Relaxed point defects in Cu6TaNbS8 (P-4m2)

Each is one defect in a periodic cell, named by the atoms that it adds and removes. Nearby atoms may have rearranged, and its site needn't be the most stable one. Unless it was free, the lattice is the bulk crystal's, which may come from another functional.

One S vacancy (Cu18Nb3S23Ta3, charge +2), relaxed in r2SCAN:
47
Lattice="0 -7.7628 -5.4895 7.7628 0 -5.4895 7.7628 -7.7628 5.4895" pbc="T T T"
S 5.889 -7.743 -9.471
Nb 7.885 -7.747 -8.307
Cu 5.826 -5.842 -8.203
Cu 9.591 -10.076 -7.869
S 11.651 -9.799 -6.892
S 7.698 -9.572 -6.894
S 7.7 -5.925 -6.893
Cu 11.64 -11.702 -5.506
Cu 7.73 -7.75 -5.519
S 9.765 -11.665 -4.094
S 13.53 -11.66 -4.08
S 9.657 -7.754 -4.116
S 5.856 -7.744 -4.101
S 2.017 -3.864 -4.058
S 5.812 -3.871 -4.099
S 9.767 -3.866 -4.064
Cu 9.736 -13.613 -2.78
Ta 11.643 -11.638 -2.754
Cu 5.838 -9.706 -2.794
Cu 9.708 -9.694 -2.79
Cu 13.605 -9.69 -2.758
Nb 7.769 -7.764 -2.766
Cu 5.853 -5.808 -2.759
Cu 9.719 -5.822 -2.753
Ta 3.94 -3.851 -2.76
Cu 1.984 -1.927 -2.728
Cu 5.861 -1.904 -2.747
Cu 1.832 -5.463 -2.414
S 7.773 -9.673 -1.454
S 7.756 -13.639 -1.437
S 11.647 -13.52 -1.396
S 11.641 -9.746 -1.437
S 7.779 -5.884 -1.412
S 11.679 -5.804 -1.446
S 3.88 -5.735 -1.402
S 3.927 -1.967 -1.412
Cu 15.063 -7.74 -0.176
Cu 11.679 -11.616 -0.009
Cu 7.808 -7.803 -0.037
Cu 3.909 -3.845 -0.011
S 5.91 -7.791 1.355
S 9.706 -7.792 1.372
S 5.804 -3.904 1.374
Nb 7.805 -7.774 2.686
Cu 5.849 -5.866 2.684
Ta 3.94 -3.913 2.724
S 7.761 -9.641 4.097

One S vacancy (Cu18Nb3S23Ta3, charge -2), loosely relaxed in r2SCAN:
47
Lattice="0 -7.7628 -5.4895 7.7628 0 -5.4895 7.7628 -7.7628 5.4895" pbc="T T T"
Nb 7.665 -7.83 -8.394
Cu 5.724 -5.949 -8.194
Cu 9.937 -9.105 -7.997
S 7.698 -9.715 -7.001
S 7.759 -5.932 -7.025
Cu 7.792 -7.808 -5.595
Cu 11.706 -11.647 -5.48
Cu 0.093 -7.76 -5.477
S 9.687 -7.732 -4.153
S 5.765 -11.626 -4.068
S 9.782 -11.629 -4.094
S 5.901 -7.772 -4.131
S 1.952 -3.877 -4.107
S 5.67 -3.881 -4.06
S 9.787 -3.798 -4.07
S 13.54 -11.694 -4.044
Cu 5.887 -9.693 -2.751
Cu 9.758 -9.65 -2.801
Cu 13.629 -9.717 -2.753
Nb 7.798 -7.733 -2.813
Cu 5.837 -5.823 -2.788
Cu 9.72 -5.768 -2.819
Cu 9.673 -13.552 -2.727
Ta 3.873 -11.567 -2.73
Ta 11.651 -11.643 -2.733
Ta 3.779 -3.958 -2.729
Cu 5.653 -1.908 -2.703
Cu 2.208 -6.675 -2.395
S 7.782 -5.837 -1.475
S 11.597 -13.494 -1.369
S 4.009 -9.719 -1.351
S 11.664 -9.732 -1.441
S 7.831 -9.614 -1.447
S 3.993 -5.815 -1.356
S 11.645 -5.724 -1.436
S 3.764 -2.066 -1.397
S 7.778 -13.671 -1.325
Cu 7.761 -7.714 -0.053
Cu 11.572 -11.58 0.016
Cu 3.87 -3.912 0.021
S 13.367 -7.8 1.385
S 5.85 -7.734 1.369
S 9.644 -7.729 1.378
Cu 9.646 -9.717 2.686
Nb 7.743 -7.737 2.716
Cu 5.837 -5.782 2.758
S 7.783 -9.582 4.134

One S vacancy (Cu18Nb3S23Ta3, charge -1, atomic moments summing to 0.7 μB), loosely relaxed in r2SCAN:
47
Lattice="0 -7.7628 -5.4895 7.7628 0 -5.4895 7.7628 -7.7628 5.4895" pbc="T T T"
Nb 7.704 -7.914 -8.287
Cu 9.944 -9.307 -8.186
Cu 5.815 -5.903 -8.246
S 7.828 -5.991 -7.01
S 7.589 -9.732 -6.871
Cu 11.699 -11.635 -5.482
Cu 7.736 -7.805 -5.532
S 13.554 -11.678 -4.067
S 5.766 -11.621 -4.095
S 9.793 -11.617 -4.092
S 5.883 -7.738 -4.073
S 9.671 -7.682 -4.142
S 5.67 -3.892 -4.054
S 9.766 -3.608 -3.995
Cu 5.908 -9.69 -2.753
Cu 13.606 -9.692 -2.779
Cu 9.77 -9.628 -2.807
Nb 7.8 -7.708 -2.781
Cu 9.677 -5.693 -2.794
Cu 9.711 -13.556 -2.73
Ta 3.907 -11.558 -2.72
Ta 11.67 -11.64 -2.741
Cu 5.841 -5.792 -2.73
Ta 3.763 -3.963 -2.74
Cu 5.657 -1.95 -2.721
Cu 2.274 -6.877 -2.25
S 7.751 -13.644 -1.383
S 11.649 -13.512 -1.397
S 4.013 -9.702 -1.362
S 11.667 -9.735 -1.439
S 7.847 -9.607 -1.446
S 7.783 -5.821 -1.426
S 11.631 -5.721 -1.448
S 3.759 -2.048 -1.434
S 3.979 -5.785 -1.31
Cu 15.239 -7.789 -0.1
Cu 11.591 -11.603 0.003
Cu 7.801 -7.723 -0.035
Cu 3.831 -3.836 0.029
S 9.719 -11.635 1.354
S 13.478 -7.808 1.357
S 5.888 -7.734 1.369
S 9.676 -7.716 1.382
Cu 9.67 -9.706 2.635
Nb 7.776 -7.739 2.714
Cu 5.828 -5.796 2.731
S 7.761 -9.636 4.049

One Cu vacancy (Cu17Nb3S24Ta3, charge -1), loosely relaxed in r2SCAN:
47
Lattice="0 -7.7628 -5.4895 7.7628 0 -5.4895 7.7628 -7.7628 5.4895" pbc="T T T"
S 5.876 -7.803 -9.58
Cu 9.723 -9.675 -8.238
Nb 7.754 -7.758 -8.227
S 7.792 -9.642 -6.872
S 7.703 -5.867 -6.891
Cu 11.639 -11.647 -5.461
Cu 7.741 -7.736 -5.484
Cu 7.76 -0.008 -5.49
S 13.5 -11.658 -4.053
S 9.769 -11.647 -4.058
S 1.888 -7.738 -4.073
S 5.861 -7.742 -4.068
S 9.644 -7.743 -4.104
S 9.771 -3.867 -4.078
S 1.941 -3.903 -4.049
S 5.815 -3.887 -4.041
Cu 9.741 -13.635 -2.783
Cu 13.522 -13.634 -2.767
Cu 9.739 -9.669 -2.767
Cu 13.54 -9.668 -2.778
Ta 3.879 -3.891 -2.828
Ta 3.888 -11.638 -2.745
Ta 11.635 -11.649 -2.662
Cu 5.834 -9.694 -2.75
Nb 7.765 -7.761 -2.745
Cu 1.896 -5.786 -2.706
Cu 5.86 -5.784 -2.727
Cu 9.71 -5.819 -2.748
Cu 1.886 -2.01 -2.727
Cu 5.868 -1.988 -2.717
S 11.638 -9.712 -1.452
S 7.786 -13.638 -1.416
S 11.627 -13.584 -1.445
S 3.89 -9.763 -1.405
S 7.782 -9.668 -1.426
S 7.787 -5.882 -1.387
S 3.884 -5.761 -1.432
S 11.661 -5.758 -1.416
S 3.87 -2.024 -1.44
Cu 7.79 -7.789 -0.006
Cu 3.882 -3.886 -0.031
S 9.656 -7.825 1.401
S 5.884 -7.738 1.379
S 5.763 -3.876 1.401
Nb 7.766 -7.772 2.738
Cu 5.851 -5.805 2.742
S 7.722 -9.655 4.084

One Ta vacancy (Cu18Nb3S24Ta2, charge -5), loosely relaxed in r2SCAN:
47
Lattice="0 -7.7628 -5.4895 7.7628 0 -5.4895 7.7628 -7.7628 5.4895" pbc="T T T"
S 5.898 -7.726 -9.582
Cu 9.696 -9.732 -8.241
Nb 7.777 -7.75 -8.234
S 7.803 -9.633 -6.895
S 7.699 -5.897 -6.879
Cu 11.66 -11.613 -5.475
Cu 7.699 -7.794 -5.491
Cu 7.746 -0.073 -5.484
Cu 3.839 -3.921 -4.631
S 6.014 -3.898 -4.31
S 9.77 -11.589 -4.067
S 5.841 -7.868 -4.125
S 1.873 -7.828 -4.097
S 9.568 -7.678 -4.058
S 5.859 -11.698 -4.011
S 13.485 -11.606 -4.027
S 9.781 -3.909 -4.02
Cu 9.741 -13.602 -2.819
Cu 5.895 -9.747 -2.764
Cu 9.68 -9.583 -2.756
Cu 2.454 -5.339 -2.775
Cu 5.19 -5.251 -2.789
Cu 2.533 -2.596 -2.77
Cu 5.231 -2.534 -2.769
Cu 13.558 -13.595 -2.745
Ta 11.616 -11.587 -2.659
Cu 13.537 -9.623 -2.721
Nb 7.639 -7.62 -2.734
Cu 9.689 -5.79 -2.654
S 11.627 -13.519 -1.467
S 11.597 -9.644 -1.458
S 7.843 -13.713 -1.413
S 3.91 -9.786 -1.447
S 15.431 -9.678 -1.38
S 7.775 -9.545 -1.405
S 11.692 -5.755 -1.384
S 7.803 -5.787 -1.339
S 3.871 -6.109 -1.249
S 3.86 -1.761 -1.23
Cu 3.854 -3.936 -0.948
Cu 7.858 -7.646 0.006
S 9.43 -11.68 1.197
S 5.956 -7.738 1.416
S 9.715 -7.726 1.351
Nb 7.882 -7.865 2.741
Ta 3.928 -3.907 2.697
Cu 5.924 -5.846 2.796

One Ta vacancy (Cu18Nb3S24Ta2, charge -4, atomic moments summing to 0.9 μB), loosely relaxed in r2SCAN:
47
Lattice="0 -7.7628 -5.4895 7.7628 0 -5.4895 7.7628 -7.7628 5.4895" pbc="T T T"
S 5.929 -7.678 -9.602
Cu 9.728 -9.685 -8.215
Nb 7.789 -7.727 -8.234
S 7.833 -9.592 -6.874
S 7.76 -5.847 -6.905
Cu 11.669 -11.621 -5.487
Cu 0.024 -7.768 -5.481
Cu 7.735 -7.735 -5.491
Cu 3.882 -4.141 -4.17
S 6.061 -3.954 -4.187
S 9.772 -11.623 -4.093
S 5.849 -7.882 -4.148
S 1.915 -7.756 -4.072
S 5.845 -11.718 -4.017
S 13.501 -11.582 -4.047
S 9.569 -7.651 -4.039
S 9.76 -3.857 -4.005
Cu 2.46 -2.201 -3.021
Cu 9.8 -13.662 -2.84
Cu 13.598 -13.549 -2.771
Cu 5.889 -9.77 -2.789
Cu 9.675 -9.598 -2.782
Cu 2.172 -5.611 -2.756
Ta 11.62 -11.597 -2.686
Cu 13.519 -9.627 -2.698
Nb 7.636 -7.655 -2.743
Cu 9.624 -5.73 -2.654
Cu 5.32 -2.488 -2.733
Cu 5.548 -5.342 -2.517
S 7.876 -13.704 -1.452
S 11.668 -13.522 -1.486
S 11.573 -9.665 -1.468
S 3.932 -9.785 -1.442
S 7.767 -9.584 -1.43
S 11.661 -5.755 -1.395
Cu 3.59 -3.897 -1.391
S 15.396 -9.66 -1.325
S 3.832 -6.061 -1.263
S 7.692 -5.812 -1.334
S 3.83 -1.724 -1.319
Cu 7.815 -7.727 0.002
S 9.478 -11.696 1.253
S 9.72 -7.853 1.349
S 5.946 -7.758 1.427
Ta 3.918 -3.904 2.692
Nb 7.866 -7.88 2.752
Cu 5.923 -5.85 2.79

One Nb vacancy (Cu18Nb2S24Ta3, charge -5), loosely relaxed in r2SCAN:
47
Lattice="0 -7.7628 -5.4895 7.7628 0 -5.4895 7.7628 -7.7628 5.4895" pbc="T T T"
Cu 7.718 -7.79 -10.17
Cu 9.05 -9.107 -8.275
Cu 6.424 -6.475 -8.252
Ta 11.554 -11.532 -8.221
S 7.748 -9.977 -6.727
S 7.744 -5.639 -6.703
Cu 7.738 -7.81 -6.374
Cu 11.732 -11.537 -5.482
Cu 3.871 -3.956 -5.485
S 2.126 -7.773 -4.316
S 5.695 -11.57 -4.056
S 9.84 -11.614 -4.066
S 13.578 -11.617 -4.117
S 5.729 -3.954 -4.075
S 2.019 -3.851 -4.101
S 9.743 -3.949 -4.096
S 5.874 -7.785 -4.013
S 9.765 -7.801 -4.02
Cu 13.633 -9.706 -2.821
Nb 7.811 -7.78 -2.807
Cu 1.324 -6.437 -2.761
Cu 9.77 -5.86 -2.765
Cu 6.369 -1.398 -2.765
Cu 9.665 -13.519 -2.718
Ta 11.748 -11.72 -2.748
Cu 5.816 -9.664 -2.652
Cu 9.801 -9.696 -2.69
Cu 5.823 -5.858 -2.73
Ta 3.87 -3.898 -2.745
S 7.724 -13.492 -1.459
S 11.592 -13.543 -1.41
S 11.725 -9.829 -1.41
S 3.901 -9.695 -1.365
S 7.813 -9.64 -1.386
S 7.805 -5.889 -1.441
S 3.92 -5.754 -1.396
S 11.661 -5.671 -1.401
S 3.814 -2.046 -1.416
Cu 7.791 -7.731 0.015
Cu 3.822 -3.908 -0.001
S 13.314 -7.784 1.192
S 5.894 -7.712 1.416
S 9.62 -7.723 1.462
Cu 9.663 -9.714 2.724
Cu 5.814 -5.727 2.725
Nb 7.744 -7.711 2.854
S 7.749 -9.674 4.023

One Nb vacancy (Cu18Nb2S24Ta3, charge -4, atomic moments summing to 0.9 μB), loosely relaxed in r2SCAN:
47
Lattice="0 -7.7628 -5.4895 7.7628 0 -5.4895 7.7628 -7.7628 5.4895" pbc="T T T"
Cu 7.656 -8.043 -9.851
Cu 9.019 -6.509 -8.272
Cu 6.213 -6.239 -8.344
Ta 11.568 -11.504 -8.221
Cu 9.267 -9.345 -8.214
S 7.696 -10.026 -6.78
S 11.611 -9.667 -6.842
S 7.683 -5.697 -6.758
Cu 7.481 -7.872 -6.739
Cu 11.755 -11.538 -5.484
Cu 3.932 -3.912 -5.479
S 2.074 -7.856 -4.281
S 13.615 -11.707 -4.114
S 9.871 -11.59 -4.067
S 5.792 -3.883 -4.052
S 9.744 -3.888 -4.087
S 2.076 -3.813 -4.099
S 5.706 -11.507 -4.045
S 9.791 -7.768 -3.985
S 5.871 -7.738 -3.98
Cu 13.692 -9.743 -2.842
Nb 7.826 -7.758 -2.796
Cu 6.049 -1.737 -2.767
Cu 9.678 -13.501 -2.741
Ta 11.766 -11.718 -2.744
Cu 9.826 -9.671 -2.68
Cu 5.864 -5.813 -2.696
Cu 9.774 -5.824 -2.743
Ta 3.913 -3.85 -2.732
Cu 5.8 -9.609 -2.63
S 7.745 -13.479 -1.488
S 11.604 -13.535 -1.39
S 11.777 -9.82 -1.433
S 7.821 -9.628 -1.386
S 7.827 -5.877 -1.416
S 3.961 -5.688 -1.367
S 11.691 -5.646 -1.422
S 3.87 -1.973 -1.418
Cu 7.796 -7.736 0.014
Cu 3.848 -3.83 0.009
S 13.265 -7.84 1.257
S 5.905 -7.715 1.411
S 9.634 -7.697 1.445
Cu 9.71 -9.666 2.713
Cu 5.85 -5.695 2.692
Nb 7.761 -7.7 2.837
S 7.789 -9.667 4.005

One interstitial S atom (Cu18Nb3S25Ta3, charge -2), loosely relaxed in r2SCAN:
49
Lattice="0 -7.7628 -5.4895 7.7628 0 -5.4895 7.7628 -7.7628 5.4895" pbc="T T T"
Cu 9.63 -9.681 -8.414
Nb 7.793 -7.616 -8.114
S 7.775 -9.725 -7.022
S 11.449 -9.726 -7.022
S 8.157 -6.083 -6.455
Cu 11.106 -11.681 -5.647
Cu 7.938 -8.078 -5.421
Cu 0.176 -7.469 -5.385
S 13.15 -11.62 -4.864
S 13.723 -15.44 -4.157
S 9.789 -3.888 -4.226
S 5.93 -7.829 -4.075
S 5.766 -3.872 -4.149
S 9.663 -11.682 -3.98
S 5.796 -11.649 -3.994
S 9.711 -7.973 -3.98
S 1.956 -7.598 -3.95
S 1.992 -3.859 -3.861
Cu 13.958 -13.33 -3.585
Cu 13.872 -9.899 -3.51
Cu 9.667 -5.878 -2.924
Cu 5.906 -1.894 -2.856
Cu 5.937 -5.81 -2.828
Ta 11.59 -3.898 -2.779
Cu 9.653 -13.541 -2.689
Ta 11.833 -11.679 -2.704
Cu 5.761 -9.695 -2.653
Nb 7.792 -7.853 -2.694
Ta 3.982 -3.848 -2.715
Cu 9.664 -9.878 -2.59
Cu 2.104 -1.83 -2.588
Cu 2.1 -5.825 -2.461
S 14.252 -11.647 -2.14
S 11.484 -5.848 -1.547
S 7.685 -13.556 -1.446
S 7.819 -5.899 -1.447
S 4.102 -5.724 -1.362
S 4.069 -1.951 -1.394
S 11.49 -13.514 -1.337
S 11.522 -9.831 -1.331
S 7.703 -9.696 -1.306
S 0.441 -1.65 -1.035
Cu 11.429 -11.673 0.036
Cu 4.026 -3.832 0.004
Cu 7.791 -7.773 0.063
S 5.888 -7.789 1.377
S 9.642 -7.747 1.476
Cu 5.764 -5.877 2.761
Nb 7.766 -7.831 2.867

One interstitial S atom (Cu18Nb3S25Ta3, charge -1, atomic moments summing to 0.8 μB), loosely relaxed in r2SCAN:
49
Lattice="0 -7.7628 -5.4895 7.7628 0 -5.4895 7.7628 -7.7628 5.4895" pbc="T T T"
S 5.969 -7.742 -9.631
Cu 9.659 -9.696 -8.388
Nb 7.81 -7.656 -8.115
S 7.809 -9.732 -6.991
S 11.504 -9.743 -7.01
S 8.13 -6.08 -6.492
Cu 11.071 -11.658 -5.667
Cu 7.95 -8.056 -5.412
Cu 0.181 -7.497 -5.383
S 13.118 -11.608 -4.823
S 5.769 -3.877 -4.154
S 9.801 -3.893 -4.215
S 5.942 -7.825 -4.078
S 5.816 -11.654 -4.015
S 9.66 -11.678 -3.968
S 9.723 -7.955 -3.962
S 1.969 -7.629 -3.95
S 1.989 -3.86 -3.856
Cu 13.86 -13.386 -3.626
Cu 13.794 -9.852 -3.541
Cu 9.681 -5.87 -2.887
Cu 5.936 -5.809 -2.832
Cu 5.934 -1.93 -2.822
Cu 9.654 -13.545 -2.682
Ta 11.764 -11.675 -2.672
Cu 5.795 -9.704 -2.677
Nb 7.794 -7.836 -2.688
Ta 3.982 -3.855 -2.715
Cu 9.65 -9.866 -2.58
Cu 2.112 -1.82 -2.596
Cu 2.095 -5.84 -2.475
S 14.221 -11.652 -2.288
S 11.517 -5.81 -1.512
S 7.704 -13.558 -1.424
S 7.816 -5.883 -1.441
S 4.098 -5.735 -1.371
S 4.073 -1.962 -1.392
S 11.479 -13.513 -1.319
S 11.51 -9.829 -1.315
S 7.704 -9.684 -1.298
S 0.415 -1.657 -1.072
Cu 11.425 -11.67 0.049
Cu 4.03 -3.847 -0.005
Cu 7.796 -7.751 0.06
S 5.891 -7.738 1.382
S 9.65 -7.734 1.472
Ta 3.854 -3.895 2.688
Cu 5.788 -5.853 2.782
Nb 7.775 -7.807 2.856

One interstitial Cu atom (Cu19Nb3S24Ta3, charge +1), loosely relaxed in r2SCAN:
49
Lattice="0 -7.7628 -5.4895 7.7628 0 -5.4895 7.7628 -7.7628 5.4895" pbc="T T T"
S 5.925 -7.731 -9.565
Nb 7.831 -7.73 -8.255
Cu 9.737 -9.687 -8.229
Cu 5.882 -5.801 -8.225
S 11.636 -9.782 -6.863
S 7.81 -9.611 -6.903
S 3.896 -5.832 -6.88
S 7.828 -5.847 -6.912
Cu 11.614 -11.684 -5.461
Cu 7.804 -7.726 -5.507
Cu 3.885 -3.908 -5.445
Cu 3.914 -6.505 -4.612
S 13.499 -11.649 -4.057
S 1.976 -7.766 -4.145
S 5.826 -7.774 -4.144
S 9.643 -7.777 -4.063
S 9.762 -3.867 -4.073
S 2.005 -3.822 -4.053
S 5.792 -3.819 -4.065
S 5.759 -11.656 -4.048
S 9.751 -11.658 -4.04
Nb 7.726 -7.765 -2.759
Cu 2.014 -5.789 -2.775
Cu 5.796 -5.789 -2.788
Cu 9.667 -13.601 -2.747
Ta 11.631 -11.667 -2.71
Cu 5.795 -9.712 -2.719
Cu 9.678 -9.707 -2.713
Cu 13.569 -9.712 -2.723
Cu 9.668 -5.832 -2.748
Ta 11.632 -3.9 -2.72
Ta 3.903 -3.827 -2.725
Cu 5.859 -1.883 -2.713
S 7.732 -13.629 -1.421
S 11.623 -9.791 -1.381
S 7.728 -9.652 -1.411
S 7.719 -5.878 -1.428
S 11.609 -5.794 -1.401
S 3.903 -5.711 -1.384
S 3.898 -1.947 -1.392
Cu 7.775 -15.505 -0.024
Cu 7.722 -7.77 -0.015
Cu 3.894 -3.826 0.02
S 5.837 -7.788 1.403
S 9.633 -7.752 1.381
Nb 7.739 -7.765 2.728
Cu 5.783 -5.857 2.748
Cu 9.725 -9.647 2.765
S 7.771 -9.647 4.086

One interstitial Ta atom (Cu18Nb3S24Ta4, charge +5), loosely relaxed in r2SCAN:
49
Lattice="0 -7.7628 -5.4895 7.7628 0 -5.4895 7.7628 -7.7628 5.4895" pbc="T T T"
Cu 7.765 -7.812 -10.909
S 5.86 -7.778 -9.554
Cu 9.627 -9.776 -8.248
Nb 7.755 -7.813 -8.194
Cu 5.87 -5.866 -8.198
S 11.585 -9.762 -6.936
S 7.724 -9.715 -6.879
S 7.777 -5.909 -6.851
Cu 11.611 -11.638 -5.56
Cu 7.733 -7.834 -5.466
Cu 4.033 -3.877 -5.539
S 13.653 -11.624 -4.151
S 9.837 -11.609 -4.1
S 1.89 -7.818 -4.056
S 5.87 -7.788 -4.08
S 9.604 -7.774 -4.073
S 9.704 -3.929 -4.105
S 5.763 -3.906 -4.044
Cu 9.817 -13.553 -2.819
Ta 11.714 -11.613 -2.776
Cu 5.716 -9.698 -2.817
Cu 9.813 -9.664 -2.809
Cu 5.807 -5.854 -2.769
Cu 9.656 -5.85 -2.763
Ta 3.867 -3.903 -2.75
Ta 11.589 -3.894 -2.781
Cu 13.598 -9.578 -2.672
Nb 7.733 -7.788 -2.731
Cu 1.961 -5.934 -2.67
Cu 5.801 -1.972 -2.719
Cu 1.973 -1.824 -2.673
S 11.707 -13.489 -1.453
S 11.679 -9.749 -1.416
S 7.727 -5.875 -1.446
S 3.878 -5.767 -1.424
S 11.629 -5.779 -1.428
S 3.869 -2.045 -1.41
S 7.77 -13.506 -1.322
S 7.754 -9.746 -1.331
Ta 7.798 -11.616 0.019
Cu 3.82 -3.917 -0.017
Cu 7.765 -7.592 0.065
S 9.689 -11.643 1.349
S 5.904 -7.705 1.441
S 9.66 -7.717 1.421
S 5.727 -3.878 1.373
Cu 5.773 -5.788 2.702
Nb 7.786 -7.695 2.779
S 7.785 -9.586 4.096

One interstitial Ta atom (Cu18Nb3S24Ta4, charge +3), loosely relaxed in r2SCAN:
49
Lattice="0 -7.7628 -5.4895 7.7628 0 -5.4895 7.7628 -7.7628 5.4895" pbc="T T T"
Nb 7.712 -7.858 -8.174
Cu 5.663 -5.883 -8.084
Cu 9.627 -9.893 -8.033
S 7.75 -5.69 -7.148
S 11.637 -9.764 -6.891
S 7.759 -9.8 -6.823
Cu 11.61 -11.68 -5.52
Cu 7.765 -0.262 -5.537
Cu 7.744 -8.12 -5.372
S 13.701 -15.221 -4.255
S 1.793 -7.533 -4.19
S 5.802 -11.622 -4.095
S 9.767 -11.606 -4.093
S 13.563 -11.644 -4.143
S 5.868 -7.763 -4.075
S 9.644 -7.762 -4.103
S 5.733 -3.873 -4.092
S 9.769 -3.84 -4.103
Cu 9.709 -13.541 -2.778
Ta 3.911 -11.626 -2.775
Ta 11.635 -11.596 -2.769
Cu 13.585 -9.655 -2.778
Cu 5.853 -5.785 -2.764
Cu 9.705 -5.782 -2.792
Ta 3.842 -3.894 -2.766
Cu 5.858 -9.689 -2.729
Cu 9.698 -9.666 -2.742
Nb 7.769 -7.718 -2.722
Cu 2.082 -5.986 -2.53
Cu 5.892 -2.194 -2.529
S 11.648 -5.764 -1.452
S 7.778 -13.564 -1.366
S 11.57 -13.464 -1.379
S 11.658 -9.716 -1.448
S 7.781 -9.616 -1.377
S 7.781 -5.805 -1.42
S 3.967 -5.737 -1.372
S 3.871 -1.997 -1.45
Cu 11.643 -11.567 -0.024
Cu 7.759 -7.693 0
Cu 3.913 -3.836 -0.014
Ta 7.762 -13.415 1.244
S 9.689 -11.626 1.345
S 5.887 -7.712 1.408
S 9.649 -7.704 1.386
Cu 9.725 -9.644 2.685
Nb 7.77 -7.729 2.726
Cu 5.829 -5.798 2.737
S 7.778 -9.706 3.98

One interstitial Ta atom (Cu18Nb3S24Ta4, charge +4, atomic moments summing to 0.7 μB), loosely relaxed in r2SCAN:
49
Lattice="0 -7.7628 -5.4895 7.7628 0 -5.4895 7.7628 -7.7628 5.4895" pbc="T T T"
S 5.861 -7.78 -9.554
Cu 9.64 -9.762 -8.244
Nb 7.755 -7.809 -8.198
Cu 5.873 -5.854 -8.208
S 11.592 -9.764 -6.927
S 7.726 -9.709 -6.879
S 7.78 -5.906 -6.856
Cu 11.598 -11.643 -5.551
Cu 7.725 -7.825 -5.468
Cu 4.03 -3.872 -5.539
Cu 7.76 -0.067 -5.428
S 9.812 -11.609 -4.09
S 13.618 -11.601 -4.148
S 1.887 -7.813 -4.064
S 5.858 -7.776 -4.082
S 9.595 -7.782 -4.069
S 1.959 -3.903 -4.145
S 5.774 -3.898 -4.052
S 9.707 -3.926 -4.099
Cu 9.816 -13.557 -2.824
Ta 11.701 -11.6 -2.78
Cu 5.717 -9.692 -2.813
Cu 9.777 -9.671 -2.784
Cu 9.662 -5.856 -2.76
Cu 5.823 -5.841 -2.768
Ta 3.875 -3.915 -2.755
Ta 11.594 -3.893 -2.777
Cu 13.592 -9.578 -2.668
Nb 7.722 -7.78 -2.727
Cu 1.97 -5.937 -2.669
Cu 5.797 -1.968 -2.717
S 11.709 -13.48 -1.461
S 11.662 -9.743 -1.411
S 7.737 -5.866 -1.434
S 3.893 -5.776 -1.421
S 11.632 -5.779 -1.428
S 3.855 -2.052 -1.419
S 7.798 -13.537 -1.326
S 7.735 -9.714 -1.326
Ta 7.796 -11.62 0.019
Cu 3.824 -3.918 -0.016
Cu 7.769 -7.602 0.065
S 9.67 -7.726 1.411
S 5.729 -3.874 1.376
S 5.913 -7.7 1.451
Cu 5.79 -5.78 2.714
Cu 9.729 -9.614 2.78
Nb 7.8 -7.703 2.782
S 7.788 -9.612 4.081

One interstitial Ta atom (Cu18Nb3S24Ta4, charge +2, atomic moments summing to 0.7 μB), loosely relaxed in r2SCAN:
49
Lattice="0 -7.7628 -5.4895 7.7628 0 -5.4895 7.7628 -7.7628 5.4895" pbc="T T T"
Cu 9.65 -9.738 -8.211
Nb 7.663 -7.807 -8.069
S 7.75 -5.595 -7.191
S 7.784 -9.868 -6.881
Cu 11.629 -11.63 -5.544
Cu 7.782 -0.509 -5.386
Cu 7.766 -8.352 -5.279
S 13.715 -15.288 -4.235
S 13.571 -11.645 -4.155
S 5.778 -11.6 -4.099
S 9.77 -11.571 -4.122
S 5.89 -7.781 -4.065
S 9.644 -7.782 -4.063
S 1.795 -7.683 -4.067
S 5.724 -3.898 -4.113
S 9.76 -3.844 -4.136
Cu 9.675 -13.475 -2.782
Ta 3.878 -11.6 -2.789
Ta 11.648 -11.569 -2.802
Cu 13.612 -9.661 -2.771
Cu 5.858 -5.781 -2.762
Cu 9.691 -5.769 -2.787
Ta 3.818 -3.915 -2.802
Cu 13.436 -13.587 -2.686
Cu 5.856 -9.683 -2.713
Cu 9.673 -9.68 -2.712
Nb 7.769 -7.71 -2.682
Cu 5.885 -2.2 -2.571
Cu 2.088 -6.061 -2.466
S 11.66 -9.703 -1.454
S 11.634 -5.727 -1.456
S 3.859 -2.007 -1.499
S 7.754 -13.415 -1.417
S 11.583 -13.444 -1.433
S 3.859 -9.727 -1.441
S 7.776 -5.787 -1.403
S 3.979 -5.734 -1.372
S 7.769 -9.594 -1.328
Cu 11.634 -11.562 -0.053
Cu 3.906 -3.824 -0.033
Cu 7.77 -7.661 0.067
Ta 7.82 -13.483 1.167
S 9.689 -11.621 1.291
S 9.637 -7.669 1.446
S 5.913 -7.7 1.466
Cu 9.707 -9.661 2.64
Cu 5.821 -5.761 2.728
Nb 7.778 -7.691 2.835
S 7.797 -9.748 3.972

One interstitial Nb atom (Cu18Nb4S24Ta3, charge +5), loosely relaxed in r2SCAN:
49
Lattice="0 -7.7628 -5.4895 7.7628 0 -5.4895 7.7628 -7.7628 5.4895" pbc="T T T"
S 5.859 -7.772 -9.555
Cu 9.637 -9.762 -8.249
Nb 7.754 -7.804 -8.2
Cu 5.868 -5.851 -8.208
S 11.592 -9.763 -6.932
S 7.731 -9.706 -6.884
S 7.772 -5.904 -6.855
Cu 11.613 -11.637 -5.548
Cu 7.73 -7.831 -5.474
Cu 4.002 -3.882 -5.526
Cu 7.759 -0.042 -5.431
S 9.823 -11.609 -4.094
S 13.621 -11.621 -4.139
S 1.885 -7.808 -4.063
S 5.865 -7.784 -4.085
S 9.606 -7.776 -4.081
S 1.946 -3.888 -4.112
S 5.765 -3.901 -4.053
S 9.711 -3.924 -4.098
Cu 9.807 -13.558 -2.809
Ta 11.695 -11.614 -2.765
Cu 5.736 -9.7 -2.804
Cu 9.785 -9.665 -2.789
Cu 9.664 -5.852 -2.762
Cu 5.813 -5.848 -2.77
Ta 11.596 -3.893 -2.776
Cu 13.597 -9.593 -2.683
Nb 7.732 -7.775 -2.741
Cu 1.956 -5.917 -2.677
Ta 3.88 -3.902 -2.742
Cu 5.808 -1.964 -2.724
Cu 1.979 -1.842 -2.687
S 11.702 -13.495 -1.446
S 11.67 -9.75 -1.412
S 7.732 -5.872 -1.44
S 3.883 -5.772 -1.42
S 11.634 -5.776 -1.427
S 3.877 -2.04 -1.404
S 7.774 -13.537 -1.339
S 7.743 -9.719 -1.349
Nb 7.805 -11.614 0.017
Cu 3.823 -3.918 -0.012
Cu 7.768 -7.619 0.054
S 5.902 -7.712 1.435
S 9.664 -7.726 1.415
S 5.731 -3.88 1.379
Cu 5.79 -5.79 2.713
Nb 7.787 -7.712 2.767
S 7.788 -9.598 4.09
